Relaxed structures from a DFT study of an N vacancy near the interface of SiO2 on Si3N4

They can include metastable forms and reference structures, such as a clean host or a free molecule. Learned potentials proposed many of the starting structures, and made any amorphous part.

A periodic cell (H22N161O150Si194, charge -2, net moment 1 μB), relaxed in HSE06:
527
Lattice="11.3 11.3 0 -11.3 11.3 0 0.0291 0.0511 25.4063" pbc="T T T"
O -4.987 10.145 0.111
O 6.316 10.151 0.134
Si -4.419 8.627 0.226
Si 6.87 8.627 0.242
Si -8.072 9.73 0.288
Si 3.228 9.735 0.31
O -0.786 10.588 0.323
O 10.484 10.598 0.343
O -2.274 17.202 0.346
N 1.805 17.785 0.342
O -2.278 5.917 0.36
N 1.805 6.476 0.358
N -0.571 7.873 0.442
N -0.572 19.177 0.426
Si -1.662 2.263 0.714
Si -1.646 13.558 0.696
O 5.008 5.922 0.785
N -7.097 8.367 0.784
N 4.205 8.375 0.81
O 5.01 17.219 0.768
O -0.213 2.965 0.943
N 1.692 9.272 0.883
O -0.196 14.257 0.937
N 1.686 20.578 0.863
Si 1.151 2.036 1.071
N -7.507 11.151 1.052
N 3.796 11.152 1.084
Si 1.174 13.334 1.056
Si -5.16 16.098 1.078
Si 6.147 16.104 1.081
N -2.994 3.109 1.303
Si 3.49 3.834 1.327
Si -5.778 10.909 1.261
Si 5.527 10.92 1.281
N -2.978 14.402 1.29
Si 3.494 15.152 1.328
Si -1.281 6.62 1.427
Si -1.279 17.924 1.401
N -5.006 12.332 1.602
N 6.282 12.349 1.617
O -8.737 13.847 1.665
O 2.574 13.859 1.67
N -6.195 14.813 1.705
N 5.102 14.824 1.716
N -4.652 7.968 1.803
N 6.632 7.963 1.82
N -2.012 12.178 1.821
Si -0.654 11.136 1.883
Si 10.624 11.141 1.903
N 9.272 12.189 1.854
N -0.085 5.512 2.011
Si 1.535 6.133 1.982
N -0.08 16.823 1.991
Si 1.539 17.455 1.969
Si -3.505 12.9 2.071
Si 7.782 12.915 2.092
N 0.671 0.901 2.224
N 0.709 12.187 2.2
N 2.728 4.96 2.341
Si -6.253 8.406 2.349
N 2.731 16.283 2.338
N -4.177 5.293 2.423
Si 5.045 8.423 2.378
N -4.173 16.584 2.417
Si 1.326 9.197 2.585
Si 1.319 20.509 2.568
Si -5.765 13.453 2.699
Si 5.528 13.469 2.72
Si -3.257 3.91 2.819
N -6.097 10.05 2.764
N 5.225 10.065 2.793
Si -7.542 11.028 2.85
Si -3.246 15.197 2.804
N -2.139 7.101 2.906
N -0.293 9.783 2.854
Si 3.778 11.033 2.883
Si -3.897 18.224 2.946
N -2.144 18.43 2.87
H -1.015 20.358 2.935
N -0.306 21.078 2.857
Si -3.894 6.936 2.954
H -1.006 9.074 2.979
N 1.489 7.546 3.083
N 1.488 18.86 3.07
N -4.211 13.847 3.398
N 7.077 13.862 3.416
Si -0.302 15.938 3.449
H 3.682 18.107 3.38
Si -0.316 4.625 3.472
H 3.599 6.93 3.47
N -8.916 10.212 3.485
N 2.414 10.188 3.508
N -6.865 7.43 3.621
N -7 12.58 3.569
N 4.327 12.576 3.629
N 0.881 3.429 3.734
N -1.806 3.857 3.748
N 4.407 7.492 3.681
N 0.894 14.739 3.725
N -1.786 15.166 3.73
Si 0.713 1.702 3.848
Si 0.746 13.006 3.815
Si 2.389 4.231 3.855
Si 2.394 15.557 3.854
H -1.524 13.218 4.127
H -1.574 1.825 4.173
N -0.793 12.588 4.42
N -0.803 1.273 4.511
Si -1.636 18.054 4.509
N -0.134 5.998 4.646
Si -1.657 6.701 4.562
N -4.456 7.37 4.56
N 6.816 7.387 4.557
N -0.134 17.323 4.619
N 2.426 5.661 4.727
Si 1.35 6.911 4.733
N 2.418 16.978 4.737
Si 1.354 18.237 4.726
N -9.323 12.449 4.887
N 1.993 12.449 4.887
N 3.434 3.507 5.001
N 3.438 14.835 4.991
Si -6.046 7.166 5.119
Si -9.378 10.729 5.107
Si 1.938 10.724 5.099
Si -7.747 13.139 5.077
Si 3.55 13.176 5.111
N -2.853 16.891 5.064
N -2.86 5.552 5.158
Si 5.242 7.193 5.154
H -3.813 13.793 5.194
H 7.391 13.784 5.233
H -5.709 10.808 5.312
Si -2.266 4.018 5.477
Si -2.229 15.383 5.453
N 0.383 10.412 5.664
Si -0.948 11.601 5.744
N 0.382 21.706 5.738
N -2.03 7.77 5.844
N -2.047 19.115 5.806
Si 10.354 11.61 5.866
N -3.164 14.067 5.937
Si -3.513 18.169 5.897
Si 3.319 4.977 5.961
N 4.881 5.65 6.002
Si -3.539 6.863 5.97
N 8.057 14.014 5.975
Si 3.322 16.302 5.969
N 4.876 16.955 6.013
N 1.876 7.693 6.209
N 3.1 10.147 6.244
N -8.159 10.164 6.169
N -2.284 10.661 6.21
N 1.832 19.019 6.211
N 8.947 10.719 6.304
H -0.381 4.911 6.352
N -6.286 8.3 6.392
H 5.57 10.671 6.447
H -0.477 16.438 6.418
N 5.07 8.266 6.541
Si -6.618 10.963 6.456
N -1.062 4.215 6.628
N -6.971 12.7 6.553
N 4.198 12.846 6.687
N -1.134 15.719 6.685
Si 3.367 8.52 6.797
Si -7.955 8.555 6.755
Si -1.99 9.068 6.882
Si -2.012 20.402 6.882
Si 4.298 11.144 6.985
N -0.537 12.159 7.288
N -0.486 0.803 7.411
N 2.281 5.156 7.354
N -4.35 6.648 7.401
Si 0.377 10.64 7.376
Si -5.49 16.54 7.417
N 2.293 16.487 7.373
N -4.292 17.852 7.368
Si -3.759 13.826 7.522
Si 5.823 16.654 7.453
Si 0.407 21.883 7.467
Si 7.472 13.806 7.574
N -5.208 14.816 7.624
Si 1.849 6.777 7.738
N -3.553 9.228 7.704
N 7.684 9.172 7.715
Si -3.182 10.942 7.684
N 6.079 14.875 7.679
Si 1.835 18.112 7.745
Si 6.333 8.13 7.838
Si -5.187 8.63 7.814
Si 7.99 10.907 7.771
N -4.323 12.216 7.791
N -0.509 9.28 7.937
N -6.056 10.274 7.91
N 6.798 12.178 7.942
N -0.585 20.537 7.943
Si -6.594 13.719 7.968
Si 4.698 13.88 8.102
Si -0.975 3.709 8.226
N 1.64 11.518 8.152
N 0.596 14.481 8.245
N 0.655 3.08 8.279
N 3.184 7.68 8.319
N -9.616 11.391 8.32
Si -1.025 15.141 8.253
N 3.186 19.013 8.294
Si 0.543 12.815 8.396
Si 0.609 1.418 8.547
N -2.349 2.685 8.501
N -2.321 14.049 8.504
Si 2.017 4.012 8.601
Si 1.967 15.384 8.629
N 4.216 10.854 8.707
N 4.925 5.531 8.827
N -7.958 14.351 8.778
N 0.61 6.945 8.935
N 3.26 14.386 8.88
N 4.874 16.845 8.854
N 0.545 18.192 8.916
Si -5.485 11.478 8.965
N 8.876 11.148 9.219
N -2.363 11.19 9.184
Si 5.661 11.683 9.25
Si 0.257 8.593 9.288
Si 0.115 19.82 9.313
Si -6.975 7.042 9.434
Si 4.319 6.995 9.429
Si 2.598 10.973 9.441
N -6.3 12.843 9.436
N -1.009 4.797 9.549
N 5.628 8.139 9.451
N -5.69 8.166 9.496
Si -8.601 10.642 9.55
Si -1.873 12.791 9.588
Si 9.401 12.756 9.621
H -6.095 16.202 9.567
N -1.102 16.174 9.623
H 5.258 16.29 9.608
N 5.088 13.169 9.724
N 1.534 20.672 9.849
H -1.926 4.998 9.919
N 1.702 9.546 9.868
N -0.188 12.61 9.967
N -0.24 1.299 10.057
N 1.766 4.808 10.121
Si 0.297 5.698 10.169
N 1.703 16.13 10.17
Si 0.238 17.031 10.22
N -4.8 10.643 10.283
N 6.443 10.639 10.308
Si -7.783 13.398 10.312
H -1.841 15.924 10.264
Si 3.553 13.606 10.418
Si -3.238 11.182 10.649
Si 8.026 11.17 10.69
N 2.415 12.287 10.685
Si 5.849 9.127 10.838
N -0.387 8.656 10.878
Si -5.446 9.159 10.852
N -0.548 19.926 10.906
N 3.886 6.475 11.016
H -2.486 7.004 11.005
N -2.852 12.891 10.973
N 8.357 12.872 10.977
N 3.836 17.826 11.029
H -2.592 18.196 11.177
Si 2.988 4.958 11.308
Si 2.92 16.354 11.345
Si 0.656 12.155 11.363
Si 1.174 9.191 11.457
Si 1.034 20.519 11.458
Si 0.528 1.117 11.58
N -7.502 14.757 11.613
Si -1.312 7.496 11.739
N 3.636 14.794 11.711
N -0.109 6.215 11.802
Si -1.4 18.764 11.818
O -4.264 8.747 11.938
O 7.011 8.734 11.941
N 4.447 9.145 11.907
N -0.148 17.525 11.867
N -6.823 9.175 11.96
N -10.39 10.734 12.215
N -2.597 10.761 12.22
Si 3.758 7.599 12.3
Si -7.581 7.669 12.312
N 0.922 10.659 12.264
N 8.621 10.78 12.275
N 2.036 7.988 12.396
N 1.982 19.348 12.405
Si -2.222 12.464 12.479
Si 8.91 12.505 12.536
N -0.515 12.881 12.591
N -0.762 1.65 12.72
O 2.265 5.38 12.729
O 2.231 16.744 12.781
Si 1.171 6.562 12.898
Si 1.139 17.934 12.938
Si -3.87 9.948 12.986
Si 7.371 9.938 13.017
N -5.214 11.072 13.045
O -5.666 16.021 12.955
O 5.569 16.025 12.96
N 6.009 11.045 13.054
Si -6.77 14.811 13.197
N -1.689 8.118 13.293
Si 4.555 10.199 13.314
Si -6.702 10.262 13.318
Si 4.46 14.849 13.261
N -1.726 19.443 13.36
H -1.128 8.941 13.484
O -8.057 11.136 13.516
O 3.211 11.074 13.536
H -1.161 20.269 13.521
O -5.879 13.548 13.632
O 5.253 13.506 13.616
Si -9.638 10.798 13.741
O -3.248 12.94 13.668
O 7.868 12.981 13.704
N 4.643 7.026 13.754
N -6.684 7.058 13.765
Si 1.649 10.711 13.795
Si -5.333 5.971 13.914
O -3.878 6.745 13.884
Si -5.304 17.241 13.934
O -3.867 18.048 13.947
Si -4.78 12.449 13.959
Si 6.37 12.433 13.983
Si 0.1 13.164 14.13
Si 0.017 1.932 14.171
O 1.074 3.146 14.239
O 1.165 14.367 14.196
O 0.837 6.823 14.484
Si -2.899 7.925 14.487
O 0.82 18.205 14.521
O 3.552 3.702 14.552
N -3.717 9.437 14.637
O 0.897 11.845 14.633
O -10.423 11.916 14.582
O 3.549 15.079 14.633
Si -2.926 19.255 14.553
O 1.433 9.388 14.668
N 7.512 9.444 14.668
O 1.451 20.787 14.657
N 4.794 9.515 14.907
N -6.448 9.57 14.907
Si -6.804 7.946 15.239
Si 4.483 7.886 15.238
O -1.056 13.455 15.201
O -1.094 2.201 15.293
O -5.131 5.178 15.329
Si 2.208 3.296 15.39
Si 1.495 7.976 15.431
Si 2.208 14.599 15.423
O -5.13 16.452 15.354
Si 1.5 19.381 15.427
O -4.872 11.832 15.475
O 6.278 11.816 15.497
Si -4.997 10.194 15.615
Si 6.22 10.174 15.64
O 3.013 7.598 15.816
O 3.018 19.004 15.822
O -2.196 7.722 15.932
O -2.233 19.098 16.005
O -8.908 13.179 16.229
O -5.71 7.411 16.346
O 5.586 7.389 16.349
O 2.394 13.184 16.253
O 1.528 4.361 16.481
O 1.481 15.668 16.455
Si -5.003 5.986 16.713
Si -4.998 17.272 16.731
O -0.833 5.751 16.846
Si -1.074 13.285 16.796
O -0.842 17.106 16.848
Si -1.062 1.986 16.872
O 0.808 8.205 16.874
O 0.789 19.571 16.863
Si -2.024 6.773 17.222
O -5.116 9.969 17.236
O -2.559 12.834 17.168
O 8.75 12.827 17.224
O 0.084 0.946 17.303
O -3.512 6.112 17.344
O 6.12 9.948 17.258
O 0.07 12.267 17.286
Si -2.036 18.108 17.258
Si 0.21 4.654 17.42
Si -9.608 12.199 17.361
Si 1.675 12.188 17.368
Si 0.169 15.971 17.395
O -3.51 17.416 17.363
O -9.33 10.578 17.488
O 1.95 10.563 17.468
O -0.758 14.669 17.528
O -0.695 3.344 17.635
O 5.447 16.428 17.747
O -5.843 16.428 17.778
Si 1.214 9.228 18.077
Si 1.207 20.559 18.085
O -6.596 14.081 18.394
O 4.666 14.086 18.374
O -1.655 7.506 18.639
Si -5.453 10.765 18.608
Si 5.819 10.757 18.631
Si -3.325 13.084 18.554
Si 7.949 13.081 18.583
O 7.253 14.543 18.599
O -4.012 14.551 18.601
O -0.205 9.679 18.721
O -4.464 12.003 18.732
O 6.817 11.989 18.735
O 2.253 12.85 18.733
O -9.021 12.871 18.719
Si 5.781 15.208 18.729
O -1.661 18.819 18.682
O -0.209 21 18.748
O -6.91 11.452 18.761
O 4.366 11.451 18.778
Si -5.489 15.206 18.751
O 0.602 5.13 18.904
O 0.566 16.386 18.891
Si -7.463 12.931 19.132
Si 3.815 12.934 19.132
O 2.095 8.39 19.185
O 2.084 19.693 19.173
Si -1.325 8.832 19.529
Si -1.33 20.156 19.555
O -2.244 12.793 19.711
O -2.734 9.577 19.763
O 8.558 9.598 19.788
O 9.015 12.811 19.755
O -5.258 9.83 19.926
O 6.028 9.832 19.952
O 3.841 6.561 20.211
O -5.548 15.913 20.196
O 5.724 15.918 20.172
O 3.831 17.869 20.205
Si 0.74 4.974 20.5
Si 2.509 7.468 20.475
Si 0.729 16.268 20.487
Si 2.495 18.772 20.459
O 1.837 3.806 20.723
O -7.387 13.397 20.677
O 3.914 13.41 20.67
O 1.837 15.113 20.711
Si -3.923 9.834 20.846
O 1.324 6.438 20.938
Si 7.365 9.844 20.87
O 1.307 17.738 20.905
O -0.7 8.735 21.039
Si 4.84 5.607 21.084
Si 4.833 16.917 21.074
O -0.709 20.053 21.064
Si -2.322 12.277 21.24
O -0.645 4.543 21.286
Si 8.953 12.292 21.28
O -0.649 15.839 21.281
Si 3.128 3.236 21.509
O -3.625 11.312 21.493
O 7.654 11.32 21.529
Si 3.128 14.549 21.501
O -1.053 11.348 21.602
O 10.228 11.367 21.626
O 2.882 8.452 21.718
O 2.861 19.759 21.701
O 3.988 4.536 21.957
O -5.5 6.53 21.963
O 5.79 6.53 21.982
O -4.019 8.696 21.993
O 7.27 8.702 22.012
O -2.327 13.691 22.034
O 3.985 15.848 21.954
Si -0.456 9.941 22.127
O 8.959 13.708 22.071
Si -0.467 21.263 22.146
O 1.122 10.246 22.353
O -10.188 10.265 22.361
Si -1.251 3.554 22.466
Si -1.255 14.844 22.453
O -8.639 13.763 22.821
O 2.66 13.769 22.808
Si -4.479 7.393 22.864
Si 6.81 7.396 22.878
O -0.005 2.686 22.99
Si -9.119 9.205 22.953
Si 2.192 9.199 22.967
O -0.007 13.988 22.992
O -3.202 6.475 23.265
O -3.21 17.779 23.271
O -1.15 9.454 23.495
O -1.166 20.774 23.511
Si 1.408 2.943 23.69
O -1.949 4.339 23.697
Si 1.412 14.25 23.68
O -1.974 15.624 23.676
O 1.455 15.927 23.744
O 1.453 4.621 23.758
O 1.284 8.146 23.804
O 1.273 19.447 23.784
O 3.676 6.548 24.014
O -8.081 9.826 24.04
O 3.68 17.845 23.995
O 3.22 9.831 24.061
Si -2.953 5.37 24.44
N -5.177 7.782 24.374
N 6.113 7.787 24.39
Si -2.961 16.66 24.431
Si 2.541 5.507 24.593
Si 2.542 16.813 24.581
H -1.737 13.131 24.728
H 9.544 13.124 24.749
O 1.491 1.888 24.914
O 1.514 13.194 24.901
O -4.36 4.766 25.015
O -4.369 16.063 25.013
Si -6.584 7.165 25.118
Si 4.709 7.167 25.139
Si -1.326 9.268 25.089
Si -1.34 20.577 25.1
O 3.358 4.24 25.185
O 3.35 15.544 25.183
O -2.849 8.89 25.324
O 8.443 8.877 25.348
Si 1.085 7.994 25.399
Si 1.082 19.301 25.379
